Relaxed structures: Pm-3m PrCd(100) on I41/a CaWO4(001)

2 cells of PrCd(100) on 1 of CaWO4(001), with [01-1] along [100]; the film is strained by −4.1% and −4.1% in the plane and +7.9% along its normal. The learned potential PET-MAD placed the film on the substrate, for up to three pairs of terminations. DFT then relaxed up to 6 Å on each side of the interface, with the rest of the substrate held and the rest of the film rigid, and the same atoms of each slab alone.

The interface (7 Ca, 6 Cd, 28 O, 6 Pr and 7 W atoms), relaxed in r2SCAN+rVV10:
54
Lattice="5.2217 0 0 0 5.2217 0 0 0 46.08" pbc="T T F"
O 4.329 1.166 7.123
O 0.888 4.069 7.122
W 5.217 0.004 8.107
Ca 2.607 2.612 8.131
O 1.287 0.911 9.009
O 3.929 4.314 9.007
O 3.968 1.751 9.921
O 1.252 3.473 9.923
Ca 2.609 0.001 10.862
W 5.221 2.611 10.87
O 0.816 1.363 11.849
O 4.404 3.86 11.849
O 3.429 1.351 12.734
O 1.793 3.87 12.734
Ca 0 0 13.712
W 2.611 2.611 13.712
O 1.351 1.793 14.69
O 3.87 3.429 14.69
O 3.87 0.818 15.549
O 1.351 4.404 15.549
W 2.611 0 16.527
Ca 0 2.611 16.527
O 1.793 1.26 17.505
O 3.429 3.962 17.505
O 4.404 1.26 18.363
O 0.818 3.962 18.363
W 0 0 19.341
Ca 2.611 2.611 19.341
O 1.26 0.818 20.319
O 3.962 4.404 20.319
O 3.993 1.786 21.197
O 1.229 3.435 21.197
Ca 2.612 0 22.163
W 0.001 2.61 22.195
O 0.898 1.38 23.153
O 4.327 3.841 23.153
O 3.543 1.308 23.984
O 1.683 3.914 23.987
W 2.614 2.611 24.848
Ca 0.002 0 24.961
O 1.478 1.745 25.895
O 3.752 3.473 25.895
Cd 1.261 1.233 28.309
Cd 3.987 3.973 28.309
Pr 3.924 1.296 30.362
Pr 1.324 3.91 30.362
Cd 1.306 1.283 32.465
Cd 3.943 3.922 32.466
Pr 3.931 1.296 34.49
Pr 1.32 3.906 34.49
Cd 1.321 1.293 36.681
Cd 3.931 3.904 36.681
Pr 3.931 1.286 38.682
Pr 1.32 3.897 38.682

The strained slab of Pm-3m PrCd(100) alone (6 Cd and 6 Pr atoms), relaxed in r2SCAN+rVV10:
12
Lattice="5.2217 0 0 0 5.2217 0 0 0 24" pbc="T T F"
Cd 1.32 1.293 6.845
Cd 3.925 3.908 6.846
Pr 3.929 1.296 8.845
Pr 1.316 3.904 8.846
Cd 1.32 1.296 10.956
Cd 3.93 3.912 10.959
Pr 3.931 1.299 13.042
Pr 1.32 3.91 13.042
Cd 1.321 1.296 15.233
Cd 3.931 3.907 15.233
Pr 3.931 1.29 17.234
Pr 1.32 3.901 17.234
